Relaxed structures from a DFT study of the Si-terminated fluorite NiSi2(111) / 7 atomic planes of N-terminated rock-salt TiN(111) / Si-terminated fluorite NiSi2(111) junction

They can include metastable forms and reference structures, such as a clean host or a free molecule. Learned potentials proposed many of the starting structures, and made any amorphous part.

The stack (N48Ni56Si112Ti36), relaxed in r2SCAN under constraints:
252
Lattice="10.1732 0 0 -5.0866 8.8102 0 0 0 46" pbc="T T F"
Si -0.132 0.429 6.5
Si 6.408 1.687 6.5
Si 2.774 2.946 6.5
Si -0.859 4.205 6.5
Si 5.681 5.463 6.5
Si 2.048 6.722 6.5
Si -1.586 7.98 6.5
Ni 7.861 0.009 7.261
Ni 4.228 1.268 7.261
Ni 0.594 2.526 7.261
Ni 7.134 3.785 7.261
Ni 3.501 5.044 7.261
Ni -0.132 6.302 7.261
Ni -3.766 7.561 7.261
Si 2.048 0.848 8.022
Si 8.588 2.107 8.022
Si 4.954 3.365 8.022
Si 1.321 4.624 8.022
Si -2.312 5.883 8.022
Si 4.228 7.141 8.022
Si 0.594 8.4 8.022
Si 7.861 0.009 9.59
Si 4.228 1.268 9.59
Si 0.594 2.526 9.59
Si 7.134 3.785 9.59
Si 3.501 5.044 9.59
Si -0.132 6.302 9.59
Si -3.766 7.561 9.59
Ni 2.048 0.848 10.351
Ni 8.588 2.107 10.351
Ni 4.954 3.365 10.351
Ni 1.321 4.624 10.351
Ni -2.312 5.883 10.351
Ni 4.228 7.141 10.351
Ni 0.594 8.4 10.351
Si -0.132 0.429 11.112
Si 6.408 1.687 11.112
Si 2.774 2.946 11.112
Si -0.859 4.205 11.112
Si 5.681 5.463 11.112
Si 2.048 6.722 11.112
Si -1.586 7.98 11.112
Si 2.059 0.866 12.685
Si 8.574 2.1 12.685
Si 4.961 3.365 12.66
Si 1.319 4.626 12.69
Si -2.301 5.887 12.691
Si 4.247 7.126 12.684
Si 0.601 8.391 12.691
Ni 6.376 1.692 13.416
Ni 2.807 2.975 13.414
Ni -0.889 4.185 13.444
Ni 5.701 5.426 13.416
Ni 2.088 6.698 13.444
Ni -1.577 8.02 13.446
Ni -0.125 0.426 13.464
Si 7.818 0.018 14.147
Si 0.636 2.563 14.142
Si -0.125 6.301 14.147
Si -3.742 7.511 14.152
Si 4.216 1.302 14.28
Si 7.122 3.75 14.28
Si 3.547 5.042 14.281
Si -0.119 0.426 15.788
Si 6.335 1.681 15.773
Si 2.823 3.023 15.772
Si -0.794 4.193 15.827
Si 5.741 5.39 15.773
Si 2.041 6.769 15.828
Si -1.607 7.941 15.83
Ni 7.826 0.086 16.359
Ni 0.696 2.525 16.352
Ni -0.12 6.302 16.362
Ni -3.797 7.478 16.367
Ni 4.184 1.32 16.582
Ni 7.135 3.707 16.581
Ni 3.587 5.066 16.583
Si 1.974 0.749 17.078
Si 8.737 2.079 17.081
Si 4.191 7.267 17.079
Si 1.454 4.902 17.527
Si -2.113 5.628 17.521
Si 0.301 8.372 17.524
Si 4.97 3.362 17.741
N 4.196 1.998 18.626
N 6.541 3.38 18.622
N 4.167 4.715 18.626
N 6.593 0.272 18.669
N 1.483 3.502 18.675
N -3.338 6.316 18.661
N 1.659 0.506 18.753
N -1.065 1.923 18.757
N -1.072 4.916 18.831
N 1.553 6.16 18.833
N 4.143 7.665 18.753
N -0.833 7.818 18.833
Ti -4.278 7.764 19.733
Ti 8.324 0.375 19.79
Ti 0.7 1.966 19.782
Ti -1.905 3.407 19.832
Ti 3.276 6.2 19.843
Ti 3.361 0.479 19.854
Ti 5.864 1.841 19.888
Ti 3.199 3.348 19.869
Ti 5.827 4.884 19.89
Ti 0.62 4.824 20.018
Ti -1.748 6.393 19.999
Ti 0.798 7.657 19.99
N -0.109 0.43 21.023
N 2.418 1.922 21.092
N 7.515 1.872 21.095
N -0.151 3.337 21.139
N 4.97 3.366 21.116
N 4.983 6.314 21.07
N 2.456 7.742 21.126
N -2.66 7.816 21.104
N 4.984 0.436 21.162
N -2.669 4.821 21.15
N 2.421 4.823 21.167
N -0.121 6.289 21.232
Ti 1.589 0.464 22.278
Ti -1.004 1.896 22.298
Ti 4.144 4.826 22.347
Ti -3.516 6.285 22.335
Ti 4.137 7.752 22.277
Ti 6.646 0.434 22.374
Ti 4.115 1.945 22.362
Ti 6.675 3.316 22.359
Ti 1.62 3.365 22.423
Ti -0.973 4.797 22.443
Ti 1.566 6.319 22.444
Ti -0.954 7.786 22.386
N -4.349 7.782 23.489
N 3.286 0.44 23.571
N 8.368 0.437 23.554
N 0.768 1.924 23.582
N 5.82 1.895 23.605
N -1.801 3.339 23.629
N 3.275 3.389 23.626
N 5.806 4.825 23.559
N -1.81 6.255 23.617
N 3.247 6.329 23.595
N 0.726 4.831 23.698
N 0.72 7.757 23.651
Ti -0.003 0.436 24.703
Ti 4.905 6.413 24.732
Ti -2.722 7.678 24.723
Ti 4.962 0.376 24.831
Ti 4.926 3.42 24.833
Ti 2.522 1.853 24.889
Ti 7.591 1.913 24.852
Ti -0.084 3.295 24.939
Ti -2.744 4.782 24.867
Ti 2.466 4.886 24.931
Ti 2.427 7.871 24.878
Ti -0.192 6.307 24.988
N 1.688 0.344 25.89
N 6.536 6.253 25.889
N 4.151 7.911 25.889
N -0.867 1.759 26.046
N 1.682 3.338 25.965
N -1.042 4.754 25.968
N 1.56 6.406 25.968
N 6.623 0.545 26.095
N 4.249 1.881 26.099
N 6.594 3.263 26.095
N 4.197 4.988 26.052
N -1.131 7.755 26.06
Si 5.82 1.898 26.98
Si 9.336 0.359 27.195
Si 5.403 5.699 27.197
Si -2.356 8.443 27.2
Si 2.053 3.181 27.64
Si -1.357 4.512 27.643
Si 1.513 6.804 27.642
Ni 7.203 0.195 28.138
Ni 3.655 1.553 28.14
Ni 6.606 3.941 28.139
Ni -0.08 2.735 28.369
Ni 2.964 5.175 28.362
Ni -0.672 6.592 28.355
Ni -4.35 7.768 28.359
Si 1.411 1.068 28.894
Si 7.967 2.238 28.949
Si 4.455 3.58 28.948
Si 0.736 4.835 28.932
Si -2.863 6.13 28.891
Si 3.662 7.302 28.893
Si -0.038 8.681 28.948
Si 7.242 0.219 30.44
Si 3.668 1.511 30.441
Si 6.573 3.959 30.441
Si -0.02 2.698 30.579
Si 2.971 5.244 30.573
Si -0.728 6.561 30.569
Si -4.346 7.771 30.574
Ni 1.505 1.076 31.277
Ni 7.983 2.286 31.307
Ni 4.414 3.569 31.305
Ni 0.741 4.835 31.257
Ni -2.893 6.052 31.275
Ni 3.615 7.374 31.277
Ni 0.002 8.646 31.305
Si 9.47 0.635 32.031
Si 2.215 3.161 32.036
Si -1.443 4.395 32.036
Si 5.101 5.68 32.03
Si 1.456 6.946 32.037
Si -2.17 8.184 32.03
Si 5.829 1.896 32.061
Si 1.475 1.057 33.609
Si 8.014 2.315 33.609
Si 4.381 3.574 33.609
Si 0.748 4.833 33.609
Si -2.885 6.091 33.609
Si 3.655 7.35 33.609
Si 0.021 8.608 33.609
Ni 9.468 0.637 34.37
Ni 5.835 1.896 34.37
Ni 2.201 3.155 34.37
Ni -1.432 4.413 34.37
Ni 5.108 5.672 34.37
Ni 1.475 6.93 34.37
Ni -2.159 8.189 34.37
Si 7.288 0.218 35.131
Si 3.655 1.476 35.131
Si 0.021 2.735 35.131
Si 6.561 3.994 35.131
Si 2.928 5.252 35.131
Si -0.705 6.511 35.131
Si -4.339 7.769 35.131
Si 9.468 0.637 36.699
Si 5.835 1.896 36.699
Si 2.201 3.155 36.699
Si -1.432 4.413 36.699
Si 5.108 5.672 36.699
Si 1.475 6.93 36.699
Si -2.159 8.189 36.699
Ni 7.288 0.218 37.46
Ni 3.655 1.476 37.46
Ni 0.021 2.735 37.46
Ni 6.561 3.994 37.46
Ni 2.928 5.252 37.46
Ni -0.705 6.511 37.46
Ni -4.339 7.769 37.46
Si 1.475 1.057 38.221
Si 8.014 2.315 38.221
Si 4.381 3.574 38.221
Si 0.748 4.833 38.221
Si -2.885 6.091 38.221
Si 3.655 7.35 38.221
Si 0.021 8.608 38.221

The stack (N48Ni56Si112Ti36), relaxed in r2SCAN under constraints:
252
Lattice="10.1732 0 0 -5.0866 8.8102 0 0 0 46" pbc="T T F"
Si 2.18 0.42 6.5
Si 8.72 1.678 6.5
Si 5.087 2.937 6.5
Si 1.453 4.195 6.5
Si -2.18 5.454 6.5
Si 4.36 6.713 6.5
Si 0.727 7.971 6.5
Ni 0 0 7.261
Ni 6.54 1.259 7.261
Ni 2.907 2.517 7.261
Ni -0.727 3.776 7.261
Ni 5.813 5.034 7.261
Ni 2.18 6.293 7.261
Ni -1.453 7.552 7.261
Si 4.36 0.839 8.022
Si 0.727 2.098 8.022
Si 7.267 3.356 8.022
Si 3.633 4.615 8.022
Si 0 5.873 8.022
Si -3.633 7.132 8.022
Si 2.907 8.391 8.022
Si 0 0 9.59
Si 6.54 1.259 9.59
Si 2.907 2.517 9.59
Si -0.727 3.776 9.59
Si 5.813 5.034 9.59
Si 2.18 6.293 9.59
Si -1.453 7.552 9.59
Ni 4.36 0.839 10.351
Ni 0.727 2.098 10.351
Ni 7.267 3.356 10.351
Ni 3.633 4.615 10.351
Ni 0 5.873 10.351
Ni -3.633 7.132 10.351
Ni 2.907 8.391 10.351
Si 2.18 0.42 11.112
Si 8.72 1.678 11.112
Si 5.087 2.937 11.112
Si 1.453 4.195 11.112
Si -2.18 5.454 11.112
Si 4.36 6.713 11.112
Si 0.727 7.971 11.112
Si 4.37 0.859 12.685
Si 0.713 2.092 12.685
Si 7.272 3.356 12.659
Si 3.631 4.618 12.69
Si 0.012 5.878 12.691
Si -3.613 7.119 12.685
Si 2.914 8.383 12.69
Ni 8.687 1.684 13.415
Ni 5.118 2.967 13.414
Ni 1.424 4.176 13.446
Ni -2.16 5.417 13.415
Ni 4.4 6.69 13.445
Ni 0.734 8.011 13.444
Ni 2.186 0.419 13.467
Si 2.187 6.293 14.146
Si 10.129 0.011 14.151
Si 2.949 2.556 14.152
Si -1.431 7.502 14.15
Si 6.528 1.292 14.278
Si -0.739 3.741 14.279
Si 5.86 5.035 14.279
Si 2.193 0.418 15.791
Si 8.645 1.67 15.77
Si 5.138 3.013 15.769
Si 1.518 4.185 15.83
Si -2.118 5.38 15.769
Si 4.357 6.763 15.828
Si 0.704 7.929 15.827
Ni -0.036 0.079 16.365
Ni 3.016 2.52 16.366
Ni 2.195 6.293 16.36
Ni -1.485 7.466 16.364
Ni 6.492 1.304 16.579
Ni -0.728 3.699 16.579
Ni 5.901 5.058 16.58
Si 4.281 0.73 17.084
Si 0.877 2.074 17.08
Si -3.666 7.259 17.086
Si 3.775 4.901 17.523
Si 0.188 5.632 17.52
Si 2.612 8.352 17.524
Si 7.271 3.361 17.731
N 6.504 1.987 18.611
N -1.328 3.379 18.61
N 6.473 4.713 18.62
N 8.907 0.261 18.664
N 3.782 3.494 18.662
N -1.036 6.316 18.668
N 3.958 0.488 18.759
N 1.241 1.912 18.756
N 1.231 4.919 18.83
N 3.864 6.155 18.835
N -3.717 7.654 18.762
N 1.475 7.813 18.832
Ti 0.45 0.352 19.751
Ti 5.665 0.486 19.822
Ti 3.008 1.948 19.788
Ti 0.405 3.398 19.84
Ti -1.984 7.766 19.804
Ti 8.173 1.846 19.868
Ti 5.51 3.339 19.874
Ti -2.023 4.903 19.854
Ti 5.586 6.191 19.859
Ti 2.91 4.818 19.985
Ti 0.545 6.399 20.007
Ti 3.09 7.658 20.014
N 2.187 0.408 21.047
N 7.278 0.42 21.145
N -0.348 1.861 21.072
N 4.702 1.884 21.087
N 2.152 3.329 21.124
N 7.265 3.363 21.082
N -0.364 4.851 21.149
N -2.874 6.314 21.097
N 4.785 7.736 21.13
N -0.358 7.805 21.136
N 4.728 4.815 21.157
N 2.192 6.294 21.224
Ti 8.981 0.435 22.343
Ti 1.323 1.861 22.29
Ti 6.406 1.907 22.305
Ti -1.23 3.357 22.292
Ti 6.478 4.833 22.331
Ti 3.903 0.43 22.35
Ti 3.92 3.365 22.357
Ti 1.356 4.821 22.396
Ti -1.236 6.284 22.411
Ti 3.886 6.29 22.423
Ti -3.737 7.742 22.366
Ti 1.317 7.756 22.433
N 8.102 1.913 23.52
N 0.497 3.338 23.523
N 0.518 0.38 23.578
N 5.549 0.4 23.601
N 3.032 1.845 23.593
N 5.592 3.363 23.559
N 3.034 4.832 23.641
N -2.045 4.855 23.567
N 5.6 6.301 23.623
N 3.014 7.735 23.646
N 0.508 6.306 23.679
N -2.048 7.761 23.681
Ti 7.218 0.381 24.74
Ti -0.308 1.848 24.663
Ti 7.307 3.42 24.685
Ti -0.357 4.834 24.743
Ti 4.716 1.803 24.778
Ti 2.34 3.311 24.827
Ti 4.715 4.867 24.801
Ti -2.879 6.302 24.895
Ti 4.663 7.859 24.875
Ti 2.117 0.377 24.979
Ti -0.38 7.714 25.005
Ti 2.222 6.229 25.091
N 8.874 0.557 25.856
N 1.282 1.981 25.938
N 4.018 3.311 25.901
N 1.303 4.666 25.903
N 3.854 0.436 26.042
N 6.499 2.093 26.047
N -1.125 3.208 26.03
N -1.168 6.144 26.072
N 3.961 6.321 26.15
N -3.861 7.653 26.095
N 1.401 7.829 26.073
N 6.26 4.823 26.323
Si 8.143 1.844 26.799
Si 0.561 3.335 26.794
Si 5.455 3.289 26.931
Si 5.516 6.422 27.095
Si 3.516 0.581 27.764
Si -1.007 5.705 27.792
Si 1.793 8.092 27.782
Ni 3.44 6.485 28.348
Ni 1.303 0.127 28.452
Ni 6.979 5.192 28.486
Ni 4.123 2.671 28.622
Ni 7.723 1.265 28.789
Ni 0.382 4.023 28.787
Ni -0.28 7.713 28.759
Si -2.46 7.25 29.137
Si 5.539 1.008 29.217
Si 1.885 2.301 29.198
Si -1.799 3.43 29.243
Si 4.783 4.762 29.249
Si 1.247 6.062 29.179
Si 4.204 8.503 29.168
Si 1.174 0.134 30.699
Si 6.963 5.115 30.728
Si 3.412 6.439 30.659
Si 4.051 2.672 30.838
Si -0.252 7.679 30.937
Si 7.745 1.39 30.954
Si 0.445 3.899 30.95
Ni -2.469 7.235 31.547
Ni 5.51 0.986 31.638
Ni 1.896 2.186 31.625
Ni 4.802 4.762 31.613
Ni 1.247 6.036 31.61
Ni 4.128 8.485 31.611
Ni -1.752 3.512 31.664
Si 3.336 0.522 32.342
Si -0.274 1.791 32.347
Si 2.642 4.318 32.338
Si -0.981 5.596 32.337
Si 6.248 3.087 32.35
Si 5.554 6.828 32.351
Si 1.936 8.117 32.351
Si 5.551 0.96 33.924
Si 1.917 2.219 33.924
Si -1.716 3.477 33.924
Si 4.824 4.736 33.924
Si 1.191 5.995 33.924
Si -2.442 7.253 33.924
Si 4.097 8.512 33.924
Ni 3.371 0.541 34.685
Ni -0.263 1.799 34.685
Ni 6.277 3.058 34.685
Ni 2.644 4.316 34.685
Ni -0.989 5.575 34.685
Ni 5.551 6.834 34.685
Ni 1.917 8.092 34.685
Si 1.191 0.121 35.445
Si 7.731 1.38 35.445
Si 4.097 2.638 35.445
Si 0.464 3.897 35.445
Si 7.004 5.156 35.445
Si 3.371 6.414 35.445
Si -0.263 7.673 35.445
Si 3.371 0.541 37.014
Si -0.263 1.799 37.014
Si 6.277 3.058 37.014
Si 2.644 4.316 37.014
Si -0.989 5.575 37.014
Si 5.551 6.834 37.014
Si 1.917 8.092 37.014
Ni 1.191 0.121 37.774
Ni 7.731 1.38 37.774
Ni 4.097 2.638 37.774
Ni 0.464 3.897 37.774
Ni 7.004 5.156 37.774
Ni 3.371 6.414 37.774
Ni -0.263 7.673 37.774
Si 5.551 0.96 38.535
Si 1.917 2.219 38.535
Si -1.716 3.477 38.535
Si 4.824 4.736 38.535
Si 1.191 5.995 38.535
Si -2.442 7.253 38.535
Si 4.097 8.512 38.535

The stack (N48Ni56Si112Ti36), relaxed in r2SCAN under constraints:
252
Lattice="10.1732 0 0 -5.0866 8.8102 0 0 0 46" pbc="T T F"
Si 2.18 0.42 6.5
Si 8.72 1.678 6.5
Si 5.087 2.937 6.5
Si 1.453 4.195 6.5
Si -2.18 5.454 6.5
Si 4.36 6.713 6.5
Si 0.727 7.971 6.5
Ni 0 0 7.261
Ni 6.54 1.259 7.261
Ni 2.907 2.517 7.261
Ni -0.727 3.776 7.261
Ni 5.813 5.034 7.261
Ni 2.18 6.293 7.261
Ni -1.453 7.552 7.261
Si 4.36 0.839 8.022
Si 0.727 2.098 8.022
Si 7.267 3.356 8.022
Si 3.633 4.615 8.022
Si 0 5.873 8.022
Si -3.633 7.132 8.022
Si 2.907 8.391 8.022
Si 0 0 9.59
Si 6.54 1.259 9.59
Si 2.907 2.517 9.59
Si -0.727 3.776 9.59
Si 5.813 5.034 9.59
Si 2.18 6.293 9.59
Si -1.453 7.552 9.59
Ni 4.36 0.839 10.351
Ni 0.727 2.098 10.351
Ni 7.267 3.356 10.351
Ni 3.633 4.615 10.351
Ni 0 5.873 10.351
Ni -3.633 7.132 10.351
Ni 2.907 8.391 10.351
Si 2.18 0.42 11.112
Si 8.72 1.678 11.112
Si 5.087 2.937 11.112
Si 1.453 4.195 11.112
Si -2.18 5.454 11.112
Si 4.36 6.713 11.112
Si 0.727 7.971 11.112
Si 4.379 0.825 12.685
Si 0.733 2.089 12.69
Si 7.277 3.375 12.685
Si 3.619 4.61 12.685
Si 0.005 5.873 12.66
Si -3.636 7.134 12.69
Si 2.918 8.395 12.691
Ni 2.219 0.395 13.442
Ni 8.728 1.717 13.445
Ni 1.42 4.201 13.414
Ni -2.149 5.483 13.415
Ni 4.33 6.693 13.447
Ni 0.746 7.934 13.416
Ni 5.094 2.937 13.464
Si 0.007 -0.001 14.147
Si 6.562 1.21 14.149
Si 2.863 2.526 14.143
Si 5.855 5.072 14.151
Si -0.739 3.81 14.281
Si 2.166 6.258 14.28
Si -1.408 7.551 14.28
Si 2.173 0.469 15.825
Si 8.697 1.637 15.83
Si 5.098 2.936 15.789
Si 1.377 4.187 15.772
Si -2.133 5.531 15.772
Si 4.42 6.701 15.831
Si 0.784 7.898 15.773
Ni 6.506 1.176 16.362
Ni 2.871 2.594 16.352
Ni 5.915 5.034 16.364
Ni -5.076 8.809 16.362
Ni -0.775 3.828 16.582
Ni 2.173 6.215 16.58
Ni -1.371 7.578 16.582
Si 4.324 0.969 17.082
Si 7.191 3.249 17.081
Si 3.774 4.588 17.08
Si 0.434 2.064 17.527
Si -3.496 7.419 17.524
Si 3.092 8.138 17.525
Si 0.01 5.877 17.74
N -0.762 4.506 18.625
N 1.578 5.89 18.624
N -0.792 7.229 18.621
N 6.96 0.018 18.667
N 1.632 2.789 18.671
N 6.693 6.016 18.666
N 4.273 1.37 18.756
N -0.705 1.523 18.832
N 6.871 3.009 18.755
N 4.142 4.437 18.755
N 4.138 7.436 18.831
N -3.402 8.679 18.829
Ti 5.911 4.475 19.744
Ti 6.004 1.466 19.79
Ti 3.354 2.876 19.784
Ti -1.6 3.004 19.844
Ti 3.312 5.924 19.85
Ti -1.675 8.706 19.833
Ti 0.913 4.351 19.872
Ti -1.738 5.855 19.889
Ti 0.881 7.415 19.885
Ti 8.552 0.125 19.99
Ti 0.919 1.378 20.014
Ti 5.826 7.356 19.999
N 5.092 2.948 21.027
N 5.115 0.018 21.091
N 2.596 1.454 21.137
N 7.646 1.515 21.13
N 2.531 4.387 21.086
N 7.618 4.411 21.073
N 0.001 5.875 21.117
N 5.05 5.854 21.107
N 0.02 0.005 21.227
N 0.017 2.939 21.169
N -2.522 7.341 21.151
N 2.533 7.353 21.157
Ti 4.277 1.444 22.292
Ti 6.804 2.958 22.29
Ti 4.199 4.395 22.27
Ti -3.359 5.873 22.332
Ti 1.733 0.023 22.436
Ti 9.327 1.443 22.435
Ti 1.689 2.977 22.418
Ti -0.862 4.425 22.353
Ti 1.663 5.839 22.358
Ti -0.802 7.384 22.354
Ti 4.221 7.35 22.375
Ti 1.698 8.788 22.377
N 5.934 4.401 23.497
N 3.42 0.018 23.624
N 8.503 0.004 23.647
N 5.931 1.471 23.563
N 8.458 2.923 23.613
N 3.362 2.955 23.586
N 0.842 4.394 23.621
N -1.682 5.868 23.565
N 3.37 5.874 23.563
N 0.855 7.345 23.601
N -4.199 7.373 23.597
N 0.865 1.462 23.687
Ti 5.026 3.028 24.718
Ti 5.181 5.874 24.695
Ti -0.016 5.818 24.809
Ti 2.605 7.368 24.827
Ti 5.048 0.055 24.852
Ti 7.562 1.43 24.874
Ti 2.593 1.517 24.924
Ti -0.038 2.928 24.879
Ti 7.556 4.342 24.855
Ti 2.539 4.507 24.919
Ti -2.474 7.256 24.896
Ti -5.046 8.739 24.988
N -3.362 5.835 25.808
N 6.65 2.878 25.922
N 4.265 4.539 25.892
N 9.273 1.405 25.966
N 1.673 3.024 25.965
N -0.967 4.402 25.979
N 4.334 7.209 26.041
N -3.269 8.78 25.966
N 4.322 1.598 26.052
N 1.667 5.983 26.098
N -0.71 7.319 26.084
N 1.632 8.706 26.092
Si 0.864 7.319 26.971
Si 5.532 2.264 27.216
Si 4.439 5.803 27.2
Si -1.818 4.727 27.502
Si 9.015 1.11 27.643
Si -2.846 8.565 27.622
Si 1.652 3.366 27.655
Ni 6.788 0.51 28.131
Ni 2.31 5.572 28.145
Ni -1.23 6.927 28.129
Ni 6.042 4.331 28.328
Ni 5.189 8.109 28.35
Ni 3.159 1.746 28.35
Ni -0.471 3.098 28.546
Si -3.465 6.428 28.802
Si 7.489 2.653 28.909
Si 3.861 3.875 28.856
Si 3.068 7.619 28.947
Si 4.64 0.143 28.954
Si 0.947 1.369 28.975
Si 0.188 5.23 28.959
Si 6.764 0.503 30.446
Si 2.37 5.592 30.449
Si -1.225 6.873 30.438
Si 3.174 1.791 30.57
Si 6.023 4.319 30.55
Si 5.272 8.051 30.564
Si -0.514 3.07 30.719
Ni 4.611 0.112 31.308
Ni 0.971 1.351 31.3
Ni 7.457 2.598 31.291
Ni 3.82 3.926 31.263
Ni 0.204 5.203 31.31
Ni -3.387 6.422 31.251
Ni 3.103 7.654 31.313
Si 8.934 0.937 32.045
Si 5.288 2.228 32.036
Si 1.67 3.492 32.044
Si -1.979 4.736 32.034
Si 4.588 5.996 32.029
Si -2.662 8.494 32.043
Si 0.946 7.258 32.068
Si 4.58 0.123 33.616
Si 0.947 1.381 33.616
Si 7.487 2.64 33.616
Si 3.854 3.899 33.616
Si 0.22 5.157 33.616
Si -3.413 6.416 33.616
Si 3.127 7.674 33.616
Ni 8.94 0.962 34.377
Ni 5.307 2.221 34.377
Ni 1.674 3.479 34.377
Ni -1.96 4.738 34.377
Ni 4.58 5.996 34.377
Ni 0.947 7.255 34.377
Ni -2.686 8.514 34.377
Si 6.76 0.542 35.137
Si 3.127 1.801 35.137
Si -0.506 3.06 35.137
Si 6.034 4.318 35.137
Si 2.4 5.577 35.137
Si -1.233 6.835 35.137
Si 5.307 8.094 35.137
Si 8.94 0.962 36.706
Si 5.307 2.221 36.706
Si 1.674 3.479 36.706
Si -1.96 4.738 36.706
Si 4.58 5.996 36.706
Si 0.947 7.255 36.706
Si -2.686 8.514 36.706
Ni 6.76 0.542 37.466
Ni 3.127 1.801 37.466
Ni -0.506 3.06 37.466
Ni 6.034 4.318 37.466
Ni 2.4 5.577 37.466
Ni -1.233 6.835 37.466
Ni 5.307 8.094 37.466
Si 4.58 0.123 38.227
Si 0.947 1.381 38.227
Si 7.487 2.64 38.227
Si 3.854 3.899 38.227
Si 0.22 5.157 38.227
Si -3.413 6.416 38.227
Si 3.127 7.674 38.227
